Relaxed structures from a DFT study of Nb on W's site beside an adatom of H in free-standing monolayer 2H-WSe2

They can include metastable forms and reference structures, such as a clean host or a free molecule. Learned potentials proposed many of the starting structures, and made any amorphous part.

A slab (HNbSe72W35), relaxed in HSE06:
109
Lattice="19.7233 0 0 -9.8616 17.0809 0 0 0 19" pbc="T T F"
Se 6.573 1.899 7.733
Se 9.862 1.898 7.725
Se 13.15 1.899 7.733
Se -1.648 4.744 7.747
Se 1.648 4.744 7.747
Se 4.931 4.742 7.733
Se 8.218 4.745 7.724
Se 11.505 4.745 7.724
Se 14.792 4.742 7.733
Se -3.288 7.592 7.726
Se 0 7.586 7.733
Se 3.288 7.592 7.726
Se 6.575 7.591 7.724
Se 9.862 7.592 7.722
Se 13.148 7.591 7.724
Se -4.928 10.436 7.722
Se -1.643 10.436 7.723
Se 1.643 10.436 7.723
Se 4.928 10.436 7.722
Se 8.219 10.439 7.726
Se 11.504 10.439 7.727
Se -6.57 13.28 7.735
Se -3.286 13.284 7.726
Se 0 13.283 7.722
Se 3.286 13.284 7.726
Se 6.57 13.28 7.734
Se 9.862 13.292 7.744
Se -8.191 16.121 7.75
Se -4.922 16.133 7.739
Se -1.641 16.131 7.725
Se 1.641 16.131 7.725
Se 4.922 16.133 7.738
Se 8.191 16.121 7.749
Se 0 1.936 7.762
Se 3.283 1.896 7.757
Se 16.44 1.896 7.757
Nb 0 0.005 9.44
W 3.312 -0.001 9.415
W 6.587 -0.001 9.394
W 9.862 -0.001 9.387
W 13.136 -0.001 9.393
W 16.411 -0.001 9.415
W 4.936 2.85 9.403
W 8.221 2.849 9.388
W 11.503 2.849 9.388
W 14.787 2.85 9.403
W 1.661 2.865 9.426
W 18.062 2.865 9.426
W 0 5.699 9.404
W 3.296 5.705 9.396
W 6.578 5.695 9.388
W 9.862 5.695 9.385
W 13.146 5.695 9.388
W 16.428 5.705 9.396
W -4.931 8.541 9.385
W -1.645 8.542 9.389
W 1.645 8.542 9.389
W 4.931 8.541 9.385
W 8.219 8.539 9.385
W 11.504 8.539 9.385
W -6.568 11.378 9.389
W -3.285 11.384 9.385
W 0 11.386 9.384
W 3.285 11.384 9.385
W 6.568 11.378 9.388
W 9.862 11.385 9.393
W -8.205 14.216 9.407
W -4.922 14.229 9.395
W -1.64 14.232 9.386
W 1.64 14.232 9.386
W 4.922 14.229 9.394
W 8.205 14.216 9.407
Se 9.862 1.898 11.049
Se 8.222 4.747 11.049
Se 11.502 4.747 11.048
Se 6.577 7.594 11.047
Se 9.862 7.591 11.046
Se 13.147 7.594 11.047
Se -4.926 10.434 11.049
Se -1.642 10.44 11.048
Se 1.642 10.44 11.048
Se 4.926 10.434 11.049
Se 8.216 10.432 11.049
Se 11.507 10.432 11.049
Se 0 13.281 11.048
Se 3.312 1.9 11.077
Se 6.587 1.899 11.055
Se 13.136 1.899 11.055
Se 16.412 1.9 11.077
Se -1.663 4.782 11.072
Se 1.663 4.782 11.072
Se 4.942 4.753 11.057
Se 14.782 4.753 11.057
Se -3.292 7.603 11.053
Se 0 7.603 11.055
Se 3.292 7.603 11.053
Se -6.556 13.262 11.058
Se -3.278 13.279 11.051
Se 3.278 13.279 11.05
Se 6.556 13.262 11.058
Se 9.862 13.272 11.063
Se -8.134 16.079 11.095
Se -4.9 16.124 11.063
Se -1.634 16.127 11.052
Se 1.635 16.127 11.052
Se 4.9 16.124 11.063
Se 8.134 16.079 11.095
Se 0 2.083 11.163
H -0.002 0.414 11.278

A slab (HNbSe72W35), relaxed in HSE06:
109
Lattice="19.7233 0 0 -9.8616 17.0809 0 0 0 19" pbc="T T F"
Se 0.001 1.928 7.749
Se 6.57 1.901 7.733
Se 9.858 1.901 7.724
Se 13.147 1.9 7.727
Se 16.439 1.896 7.744
Se 4.928 4.745 7.733
Se 8.215 4.747 7.725
Se 11.502 4.747 7.722
Se 14.79 4.745 7.727
Se -1.649 4.753 7.734
Se 1.646 4.753 7.738
Se -3.291 7.597 7.722
Se -0.003 7.595 7.726
Se 3.285 7.596 7.725
Se 6.572 7.593 7.726
Se 9.858 7.593 7.725
Se 13.145 7.593 7.724
Se -4.934 10.44 7.726
Se -1.648 10.442 7.723
Se 1.639 10.441 7.723
Se 4.926 10.438 7.725
Se 8.217 10.441 7.733
Se 11.5 10.441 7.733
Se -6.58 13.283 7.747
Se -3.295 13.29 7.733
Se -0.006 13.287 7.723
Se 3.282 13.286 7.726
Se 6.568 13.279 7.738
Se -4.932 16.138 7.747
Se -1.646 16.134 7.726
Se 1.637 16.133 7.722
Se 4.921 16.132 7.734
Se 8.192 16.116 7.749
Se 3.28 1.897 7.757
Se 9.859 13.291 7.757
Se -8.188 16.115 7.761
Nb 0.002 -0.001 9.439
W 3.308 0.008 9.426
W 6.585 0.004 9.396
W 9.859 0.002 9.386
W 13.134 0.001 9.389
W 16.411 0 9.407
W 14.787 2.85 9.393
W -1.656 2.868 9.407
W 1.652 2.871 9.415
W 4.933 2.852 9.403
W 8.218 2.851 9.388
W 11.502 2.85 9.385
W -3.295 5.706 9.388
W -0.003 5.706 9.394
W 3.289 5.707 9.393
W 6.574 5.697 9.388
W 9.86 5.695 9.385
W 13.144 5.695 9.385
W -4.933 8.542 9.386
W -1.648 8.546 9.386
W 1.64 8.546 9.386
W 4.927 8.543 9.387
W 8.215 8.539 9.388
W 11.502 8.539 9.388
W -3.29 11.388 9.389
W -0.004 11.39 9.385
W 3.281 11.387 9.386
W 6.564 11.379 9.393
W 9.858 11.383 9.403
W 13.151 11.376 9.397
W -4.93 14.233 9.404
W -1.645 14.236 9.389
W 1.637 14.235 9.386
W 4.919 14.231 9.394
W 8.201 14.215 9.415
W 11.509 14.212 9.426
Se 9.862 1.901 11.047
Se 13.14 1.901 11.049
Se 8.219 4.749 11.049
Se 11.502 4.747 11.047
Se 14.785 4.751 11.049
Se -3.292 7.6 11.049
Se 6.571 7.593 11.049
Se 9.859 7.589 11.049
Se 13.146 7.59 11.047
Se -1.645 10.441 11.048
Se 1.637 10.442 11.048
Se -0.003 13.285 11.048
Se 1.634 16.132 11.049
Se 3.298 1.92 11.077
Se 6.584 1.905 11.057
Se 16.422 1.906 11.062
Se -0.007 1.999 11.095
Se -1.657 4.773 11.058
Se 1.649 4.777 11.063
Se 4.935 4.757 11.055
Se -0.004 7.604 11.051
Se 3.285 7.603 11.052
Se -4.926 10.43 11.053
Se 4.919 10.435 11.052
Se 8.209 10.429 11.055
Se 11.504 10.427 11.057
Se -6.555 13.252 11.071
Se -3.281 13.281 11.055
Se 3.274 13.283 11.051
Se 6.549 13.264 11.063
Se 9.848 13.265 11.077
Se -4.892 16.132 11.071
Se -1.634 16.132 11.053
Se 4.899 16.129 11.058
Se 8.127 16.088 11.095
Se -8.062 16.042 11.162
H -9.509 16.88 11.278

A slab (HNbSe72W35, charge -1, net moment 1 μB), relaxed in r2SCAN+rVV10:
109
Lattice="19.7951 0 0 -9.8975 17.143 0 0 0 19" pbc="T T F"
Se 0.004 1.922 7.248
Se 6.593 1.903 7.241
Se 9.892 1.903 7.23
Se 13.193 1.906 7.224
Se 16.497 1.927 7.209
Se -1.646 4.767 7.244
Se 1.652 4.766 7.25
Se 4.945 4.761 7.245
Se 8.244 4.763 7.237
Se 11.544 4.765 7.229
Se 14.846 4.772 7.227
Se -3.296 7.624 7.236
Se 0.003 7.622 7.243
Se 3.3 7.623 7.246
Se 6.596 7.621 7.245
Se 9.895 7.622 7.239
Se 13.197 7.623 7.235
Se -4.946 10.477 7.24
Se -1.646 10.476 7.24
Se 1.652 10.476 7.244
Se 11.548 10.479 7.244
Se -3.299 13.331 7.241
Se 0.001 13.329 7.237
Se 3.305 13.329 7.246
Se -4.944 16.186 7.246
Se -1.651 16.186 7.235
Se 1.637 16.183 7.225
Se 4.919 16.175 7.203
Se 3.292 1.9 7.257
Se 4.951 10.478 7.25
Se 8.246 10.479 7.251
Se -6.598 13.33 7.252
Se 6.611 13.332 7.268
Se 9.89 13.344 7.276
Se -8.229 16.174 7.255
Se 8.225 16.166 7.266
W 16.44 0.02 8.838
W -1.654 2.863 8.909
W 1.652 2.871 8.922
W 4.949 2.857 8.91
W 8.248 2.856 8.899
W 11.544 2.858 8.889
W 14.846 2.864 8.884
W -3.303 5.722 8.899
W 0.001 5.723 8.911
W 3.301 5.722 8.911
W 6.598 5.714 8.906
W 9.897 5.713 8.899
W 13.196 5.715 8.895
W -4.946 8.572 8.902
W -1.648 8.574 8.905
W 1.649 8.575 8.91
W 4.948 8.572 8.912
W 8.247 8.57 8.909
W 11.549 8.569 8.903
W -6.59 11.422 8.911
W -3.295 11.426 8.906
W 0.001 11.428 8.906
W 3.297 11.427 8.912
W 6.595 11.423 8.922
W 9.901 11.418 8.915
W -8.233 14.271 8.932
W -4.941 14.281 8.912
W -1.646 14.283 8.903
W 1.646 14.286 8.9
W 4.951 14.289 8.91
W -6.578 17.137 8.919
W -3.291 17.138 8.905
W -0.001 17.14 8.895
W 3.285 17.136 8.883
W 8.245 14.277 8.961
Nb 9.896 17.138 8.962
Se 13.196 1.904 10.545
Se 16.489 1.89 10.546
Se 4.946 16.206 10.55
Se 3.303 1.905 10.578
Se 6.604 1.903 10.568
Se 9.901 1.904 10.559
Se -0.003 1.96 10.614
Se -1.659 4.77 10.569
Se 1.652 4.777 10.579
Se 4.951 4.762 10.573
Se 8.251 4.759 10.565
Se 11.548 4.758 10.558
Se 14.844 4.758 10.558
Se -3.3 7.62 10.568
Se -0.002 7.624 10.575
Se 3.299 7.623 10.577
Se 6.599 7.616 10.573
Se 9.901 7.614 10.567
Se 13.199 7.614 10.564
Se -4.941 10.47 10.571
Se -1.647 10.476 10.571
Se 1.647 10.478 10.576
Se 4.942 10.472 10.58
Se 8.25 10.467 10.581
Se 11.555 10.465 10.574
Se -6.58 13.318 10.585
Se -3.29 13.329 10.572
Se 0.003 13.334 10.568
Se 3.296 13.339 10.569
Se 6.576 13.32 10.596
Se 9.912 13.308 10.59
Se -8.19 16.169 10.616
Se -4.927 16.186 10.577
Se -1.641 16.188 10.567
Se 1.649 16.193 10.561
Se 8.29 16.121 10.762
H 9.286 15.487 11.797

A slab (HNbSe72W35, charge -1, net moment 1 μB), relaxed in r2SCAN+rVV10:
109
Lattice="19.7951 0 0 -9.8975 17.143 0 0 0 19" pbc="T T F"
Se 0.006 1.953 7.212
Se 1.655 4.777 7.247
Se -0.001 7.622 7.25
Se 3.299 7.622 7.25
Se 1.648 10.476 7.25
Se 4.945 10.473 7.248
Se 0 13.331 7.249
Se -8.2 16.167 7.216
Se -4.931 16.185 7.247
Se -1.645 16.187 7.249
Se 1.646 16.188 7.247
Se 8.21 16.167 7.247
Se 3.302 1.904 7.253
Se 6.601 1.904 7.252
Se 9.897 1.905 7.251
Se 13.198 1.904 7.251
Se 16.499 1.894 7.267
Se -1.654 4.768 7.253
Se 4.95 4.763 7.252
Se 8.248 4.762 7.253
Se 11.547 4.762 7.252
Se 14.848 4.759 7.254
Se -3.3 7.622 7.251
Se 6.598 7.618 7.254
Se 9.897 7.619 7.253
Se 13.196 7.62 7.253
Se -4.947 10.474 7.252
Se -1.65 10.476 7.25
Se 8.248 10.477 7.255
Se 11.545 10.479 7.258
Se -6.594 13.325 7.257
Se -3.296 13.33 7.251
Se 3.3 13.333 7.252
Se 6.596 13.331 7.261
Se 9.89 13.339 7.268
Se 4.947 16.188 7.259
Nb 0.023 0.012 8.876
W -1.646 2.865 8.916
W 1.655 2.877 8.909
W 4.952 2.858 8.915
W 8.249 2.857 8.917
W 11.547 2.857 8.915
W 14.845 2.854 8.92
W -3.301 5.722 8.917
W 0.001 5.721 8.914
W 3.301 5.722 8.916
W 6.598 5.714 8.918
W 9.897 5.714 8.917
W 13.196 5.714 8.916
W -4.947 8.572 8.917
W -1.65 8.573 8.916
W 1.648 8.573 8.915
W 4.945 8.572 8.916
W 8.247 8.57 8.918
W 11.546 8.571 8.918
W -6.591 11.422 8.92
W -3.297 11.426 8.917
W 0 11.428 8.915
W 3.297 11.426 8.916
W 6.588 11.418 8.915
W 9.894 11.429 8.924
W -8.24 14.282 8.92
W -4.94 14.283 8.917
W -1.647 14.283 8.915
W 1.647 14.284 8.915
W 4.941 14.282 8.925
W 8.228 14.278 8.944
W -6.575 17.134 8.91
W -3.289 17.139 8.916
W 0 17.14 8.914
W 3.287 17.14 8.913
W 6.583 17.127 8.942
Se 0.008 1.935 10.592
Se 3.298 1.903 10.57
Se 6.6 1.904 10.581
Se 9.898 1.903 10.579
Se 13.193 1.902 10.581
Se 16.499 1.912 10.585
Se -1.65 4.768 10.579
Se 1.653 4.77 10.58
Se 4.948 4.761 10.581
Se 8.248 4.761 10.582
Se 11.547 4.761 10.58
Se 14.846 4.763 10.58
Se -3.298 7.622 10.583
Se 0 7.621 10.58
Se 3.298 7.622 10.581
Se 6.596 7.619 10.581
Se 9.897 7.618 10.582
Se 13.197 7.618 10.581
Se -4.944 10.473 10.585
Se -1.648 10.476 10.581
Se 1.648 10.475 10.58
Se 4.942 10.471 10.583
Se 8.242 10.473 10.584
Se 11.548 10.475 10.583
Se -6.591 13.329 10.582
Se -3.295 13.331 10.582
Se 0.001 13.331 10.58
Se 3.29 13.328 10.584
Se 6.58 13.314 10.594
Se 9.904 13.332 10.591
Se -8.215 16.181 10.593
Se -4.936 16.188 10.583
Se -1.645 16.187 10.581
Se 1.644 16.188 10.581
Se 4.924 16.185 10.593
Se 8.168 16.144 10.674
H 7.129 15.537 11.788

A slab (HNbSe72W35, charge -1, net moment 1 μB), relaxed in r2SCAN+rVV10:
109
Lattice="19.7951 0 0 -9.8975 17.143 0 0 0 19" pbc="T T F"
Se 6.598 1.906 7.737
Se 9.898 1.903 7.725
Se 13.2 1.904 7.732
Se 16.502 1.899 7.746
Se -1.652 4.767 7.739
Se 1.654 4.768 7.744
Se 4.95 4.757 7.738
Se 8.249 4.76 7.729
Se 11.548 4.76 7.727
Se 14.847 4.758 7.73
Se -3.3 7.621 7.728
Se -0.001 7.619 7.727
Se 3.301 7.62 7.73
Se 6.599 7.616 7.727
Se 9.897 7.618 7.73
Se 13.196 7.617 7.726
Se -4.949 10.473 7.732
Se -1.65 10.475 7.728
Se 1.649 10.475 7.727
Se 4.946 10.472 7.728
Se 8.25 10.473 7.736
Se 11.545 10.475 7.738
Se -3.302 13.332 7.733
Se -0.003 13.332 7.728
Se 3.296 13.329 7.727
Se 6.593 13.323 7.741
Se -4.942 16.192 7.748
Se -1.646 16.188 7.73
Se 1.647 16.188 7.727
Se 4.941 16.185 7.739
Se 0.003 1.936 7.753
Se 3.297 1.901 7.757
Se -6.597 13.329 7.754
Se 9.896 13.334 7.755
Se -8.209 16.169 7.764
Se 8.223 16.169 7.752
W 3.332 0.007 9.427
W 6.614 0 9.4
W 9.899 0.001 9.39
W 16.473 -0.002 9.412
W 1.665 2.876 9.419
W 4.951 2.855 9.407
W 8.255 2.855 9.393
W 11.544 2.854 9.39
W 14.849 2.857 9.398
W 18.131 2.876 9.412
W -0.002 5.728 9.4
W 3.305 5.723 9.398
W 6.602 5.716 9.393
W 9.899 5.712 9.39
W 13.198 5.715 9.39
W 16.49 5.721 9.394
W -1.647 8.571 9.391
W 1.645 8.571 9.391
W 4.953 8.57 9.391
W 8.243 8.565 9.393
W 11.55 8.565 9.394
W 14.843 8.566 9.391
W -3.297 11.428 9.394
W -0.001 11.426 9.39
W 3.297 11.427 9.391
W 6.591 11.415 9.397
W 9.896 11.423 9.406
W 13.201 11.413 9.402
W -4.933 14.283 9.407
W -1.652 14.282 9.393
W 1.65 14.282 9.39
W 4.935 14.273 9.398
W 8.236 14.259 9.417
W 11.546 14.257 9.428
Nb -9.891 17.139 9.443
W 3.288 17.14 9.393
Se 3.313 1.92 11.084
Se 6.612 1.908 11.062
Se 9.901 1.903 11.055
Se 13.192 1.905 11.054
Se 16.485 1.908 11.071
Se -0.005 2.009 11.104
Se -1.66 4.789 11.064
Se 1.658 4.792 11.067
Se 4.956 4.768 11.06
Se 8.253 4.761 11.054
Se 11.548 4.76 11.052
Se 14.842 4.764 11.056
Se -3.3 7.625 11.055
Se -0.001 7.628 11.06
Se 3.301 7.627 11.056
Se 6.598 7.617 11.057
Se 9.896 7.614 11.054
Se 13.197 7.614 11.056
Se -4.941 10.464 11.058
Se -1.647 10.474 11.054
Se 1.648 10.476 11.053
Se 4.941 10.468 11.057
Se 8.243 10.463 11.061
Se 11.548 10.462 11.063
Se -6.574 13.301 11.072
Se -3.288 13.325 11.064
Se 0 13.33 11.052
Se 3.289 13.325 11.058
Se 6.575 13.308 11.066
Se 9.886 13.309 11.084
Se 8.161 16.139 11.098
Se -4.904 16.187 11.075
Se -1.635 16.186 11.057
Se 1.644 16.187 11.054
Se 4.92 16.181 11.062
Se -8.09 16.102 11.158
H -9.534 17.003 11.275

A slab (HNbSe72W35, charge -1, net moment 1 μB), relaxed in HSE06:
109
Lattice="19.7233 0 0 -9.8616 17.0809 0 0 0 19" pbc="T T F"
Se 9.855 1.897 7.24
Se 13.144 1.899 7.232
Se 16.437 1.927 7.213
Se 8.213 4.746 7.248
Se 11.502 4.749 7.239
Se 14.791 4.757 7.236
Se -3.284 7.597 7.247
Se 13.149 7.596 7.246
Se -0.001 13.28 7.248
Se -1.647 16.127 7.245
Se 1.629 16.124 7.234
Se 4.897 16.112 7.208
Se 0.005 1.911 7.262
Se 3.28 1.894 7.268
Se 6.568 1.896 7.252
Se 1.645 4.748 7.261
Se 4.927 4.744 7.256
Se -1.64 4.75 7.254
Se 0.003 7.594 7.255
Se 3.287 7.595 7.257
Se 6.572 7.593 7.256
Se 9.859 7.595 7.25
Se -4.929 10.44 7.251
Se -1.641 10.439 7.251
Se 1.645 10.438 7.255
Se 4.933 10.441 7.262
Se 8.215 10.441 7.263
Se 11.505 10.441 7.256
Se -6.576 13.282 7.263
Se -3.288 13.283 7.253
Se 3.292 13.28 7.256
Se 6.59 13.284 7.282
Se 9.852 13.296 7.291
Se -8.204 16.117 7.27
Se -4.928 16.128 7.257
Se 8.198 16.108 7.28
W 16.375 0.026 8.833
W 4.931 2.847 8.918
W 8.217 2.846 8.906
W 11.501 2.848 8.895
W -1.648 2.853 8.915
W 1.647 2.861 8.93
W 14.792 2.855 8.888
W -3.292 5.702 8.905
W 0 5.702 8.918
W 3.288 5.701 8.919
W 6.574 5.693 8.914
W 9.861 5.693 8.906
W 13.147 5.695 8.901
W -4.928 8.541 8.909
W -1.643 8.543 8.913
W 1.643 8.544 8.918
W 4.929 8.541 8.919
W 8.217 8.538 8.917
W 11.507 8.538 8.911
W -6.567 11.381 8.919
W -3.284 11.385 8.913
W 0.001 11.387 8.913
W 3.284 11.386 8.92
W 6.571 11.381 8.931
W 9.864 11.375 8.924
W -8.204 14.219 8.941
W -4.924 14.229 8.92
W -1.641 14.231 8.91
W 1.64 14.235 8.906
W 4.933 14.235 8.917
W -6.555 17.077 8.927
W -3.28 17.077 8.912
W -0.002 17.078 8.902
W 3.272 17.073 8.887
W 8.215 14.225 8.974
Nb 9.859 17.076 8.974
Se 13.149 1.896 10.545
Se 16.428 1.881 10.545
Se 4.93 16.15 10.549
Se 3.291 1.9 10.583
Se 6.58 1.897 10.572
Se 9.865 1.897 10.561
Se -0.004 1.954 10.617
Se 4.933 4.746 10.577
Se 8.221 4.742 10.569
Se 11.506 4.74 10.561
Se 14.789 4.741 10.56
Se -1.654 4.752 10.571
Se 1.646 4.76 10.583
Se -3.288 7.592 10.571
Se -0.003 7.596 10.578
Se 3.286 7.595 10.58
Se 6.575 7.588 10.577
Se 9.864 7.585 10.571
Se 13.151 7.586 10.567
Se -4.924 10.432 10.575
Se -1.642 10.438 10.575
Se 1.64 10.44 10.58
Se 4.923 10.433 10.585
Se 8.219 10.428 10.586
Se 11.513 10.427 10.578
Se -6.556 13.27 10.589
Se -3.279 13.282 10.576
Se 0.002 13.286 10.572
Se 3.283 13.292 10.573
Se 6.549 13.271 10.601
Se 9.878 13.256 10.596
Se -8.16 16.112 10.62
Se -4.911 16.128 10.581
Se -1.636 16.13 10.57
Se 1.643 16.135 10.563
Se 8.273 16.054 10.789
H 9.273 15.434 11.792

A slab (HNbSe72W35, charge -1, net moment 1 μB), relaxed in HSE06:
109
Lattice="19.7233 0 0 -9.8616 17.0809 0 0 0 19" pbc="T T F"
Se 0.003 1.948 7.229
Se -8.172 16.109 7.23
Se 3.289 1.898 7.266
Se 6.578 1.897 7.265
Se 9.864 1.898 7.267
Se 13.152 1.896 7.272
Se 16.438 1.884 7.292
Se -1.648 4.75 7.273
Se 4.933 4.748 7.265
Se 8.22 4.746 7.267
Se 11.508 4.745 7.27
Se 14.795 4.74 7.276
Se 1.648 4.76 7.262
Se -3.288 7.593 7.27
Se -0.002 7.595 7.267
Se 3.287 7.597 7.265
Se 6.576 7.593 7.268
Se 9.863 7.593 7.271
Se 13.15 7.592 7.273
Se -4.93 10.436 7.271
Se -1.644 10.438 7.268
Se 1.643 10.439 7.267
Se 4.929 10.438 7.266
Se 8.219 10.441 7.274
Se 11.503 10.442 7.277
Se -6.573 13.278 7.274
Se -3.285 13.281 7.267
Se 0.001 13.283 7.266
Se 3.289 13.285 7.271
Se 6.574 13.285 7.285
Se 9.851 13.292 7.293
Se -4.915 16.127 7.262
Se -1.639 16.129 7.264
Se 1.643 16.129 7.265
Se 4.931 16.13 7.284
Se 8.177 16.107 7.274
Nb 0.024 0.014 8.883
W 4.935 2.849 8.924
W 8.219 2.847 8.926
W 11.505 2.846 8.93
W 14.79 2.844 8.939
W -1.642 2.855 8.933
W 1.649 2.867 8.92
W -3.288 5.701 8.934
W 0.002 5.701 8.928
W 3.29 5.702 8.926
W 6.575 5.694 8.927
W 9.862 5.694 8.929
W 13.149 5.693 8.932
W -4.929 8.541 8.933
W -1.643 8.543 8.93
W 1.643 8.543 8.927
W 4.929 8.541 8.928
W 8.218 8.54 8.931
W 11.506 8.54 8.933
W -6.568 11.382 8.935
W -3.285 11.386 8.931
W -0.001 11.387 8.928
W 3.284 11.385 8.93
W 6.566 11.377 8.932
W 9.859 11.386 8.941
W -8.211 14.231 8.935
W -4.923 14.232 8.929
W -1.641 14.232 8.927
W 1.641 14.232 8.929
W 4.922 14.228 8.943
W -6.553 17.075 8.92
W -3.278 17.078 8.926
W 0 17.078 8.927
W 3.274 17.078 8.931
W 8.197 14.227 8.968
W 6.558 17.064 8.967
Se 0.011 1.925 10.6
Se 3.287 1.897 10.575
Se 6.575 1.898 10.586
Se 9.86 1.896 10.587
Se 13.143 1.896 10.595
Se 16.44 1.909 10.601
Se 4.931 4.744 10.586
Se 8.217 4.743 10.588
Se 11.504 4.744 10.591
Se 14.793 4.747 10.594
Se -1.641 4.751 10.591
Se 1.649 4.753 10.588
Se -3.285 7.596 10.595
Se 0.001 7.594 10.59
Se 3.287 7.594 10.589
Se 6.573 7.59 10.588
Se 9.861 7.59 10.592
Se 13.15 7.591 10.593
Se -4.925 10.437 10.596
Se -1.642 10.439 10.591
Se 1.641 10.437 10.59
Se 4.923 10.431 10.593
Se 8.213 10.433 10.597
Se 11.508 10.436 10.596
Se -6.567 13.284 10.592
Se -3.284 13.285 10.59
Se -0.002 13.283 10.589
Se 3.276 13.278 10.596
Se 6.553 13.263 10.609
Se 9.873 13.283 10.603
Se -8.189 16.128 10.601
Se -4.92 16.132 10.588
Se -1.641 16.13 10.588
Se 1.634 16.128 10.592
Se 4.901 16.125 10.609
Se 8.126 16.079 10.712
H 7.087 15.467 11.771

A slab (HNbSe72W35, charge -2), relaxed in r2SCAN+rVV10:
109
Lattice="19.7951 0 0 -9.8975 17.143 0 0 0 19" pbc="T T F"
Se 0 1.933 7.233
Se 3.29 1.898 7.249
Se 6.594 1.897 7.241
Se 9.898 1.897 7.236
Se 13.202 1.897 7.241
Se 16.505 1.898 7.249
Se -1.65 4.769 7.241
Se 1.65 4.769 7.241
Se 4.944 4.758 7.235
Se 8.244 4.755 7.226
Se 11.551 4.755 7.226
Se 14.852 4.758 7.235
Se -3.295 7.624 7.233
Se 0 7.624 7.239
Se 3.295 7.624 7.233
Se 6.589 7.613 7.22
Se 9.898 7.612 7.213
Se 13.206 7.613 7.22
Se -4.947 10.483 7.235
Se -1.648 10.479 7.242
Se 1.648 10.479 7.242
Se 4.948 10.483 7.235
Se 8.23 10.464 7.189
Se 11.566 10.464 7.189
Se 0 13.331 7.246
Se 9.898 13.361 7.241
Se -4.946 16.181 7.247
Se -1.649 16.183 7.243
Se 1.65 16.183 7.243
Se 4.946 16.181 7.247
Se -6.618 13.34 7.271
Se -3.308 13.331 7.251
Se 3.309 13.331 7.251
Se 6.618 13.34 7.271
Se -8.228 16.15 7.262
Se 8.228 16.15 7.262
W 9.898 11.417 8.799
Nb 0 0.009 8.939
W -1.65 2.875 8.912
W 1.65 2.875 8.912
W 4.946 2.858 8.903
W 8.248 2.855 8.897
W 11.548 2.855 8.897
W 14.85 2.858 8.903
W -3.3 5.724 8.9
W 0 5.725 8.905
W 3.301 5.724 8.9
W 6.598 5.715 8.891
W 9.898 5.71 8.883
W 13.197 5.715 8.891
W -4.947 8.572 8.892
W -1.649 8.575 8.903
W 1.65 8.575 8.904
W 4.948 8.572 8.892
W 8.245 8.57 8.87
W 11.551 8.57 8.87
W -3.297 11.422 8.908
W 0 11.426 8.909
W 3.298 11.422 8.908
W 6.611 11.411 8.894
W 13.184 11.411 8.894
W -4.948 14.288 8.921
W -1.649 14.28 8.91
W 1.65 14.28 8.91
W 4.948 14.288 8.921
W -6.579 17.14 8.913
W -3.295 17.136 8.908
W 0 17.138 8.905
W 3.295 17.136 8.908
W 6.579 17.14 8.913
W 8.291 14.263 8.974
W 11.504 14.263 8.975
Se 9.898 7.624 10.533
Se 8.291 10.491 10.53
Se 11.505 10.491 10.53
Se 3.299 1.909 10.571
Se 6.6 1.906 10.564
Se 9.898 1.907 10.562
Se 13.196 1.906 10.564
Se 16.497 1.909 10.571
Se 0 1.959 10.609
Se -1.655 4.779 10.57
Se 1.655 4.779 10.57
Se 4.953 4.767 10.561
Se 8.251 4.765 10.554
Se 11.545 4.765 10.554
Se 14.843 4.767 10.561
Se -3.305 7.625 10.564
Se 0 7.625 10.569
Se 3.306 7.625 10.564
Se 6.608 7.626 10.55
Se 13.187 7.626 10.55
Se -4.961 10.47 10.561
Se -1.65 10.473 10.574
Se 1.65 10.473 10.574
Se 4.962 10.47 10.561
Se -6.591 13.307 10.585
Se -3.299 13.325 10.575
Se 0 13.33 10.574
Se 3.299 13.325 10.575
Se 6.592 13.307 10.585
Se -8.21 16.188 10.623
Se -4.939 16.191 10.583
Se -1.646 16.187 10.572
Se 1.647 16.187 10.572
Se 4.939 16.191 10.583
Se 8.211 16.188 10.623
Se 9.898 13.46 10.793
H 9.897 14.751 11.811
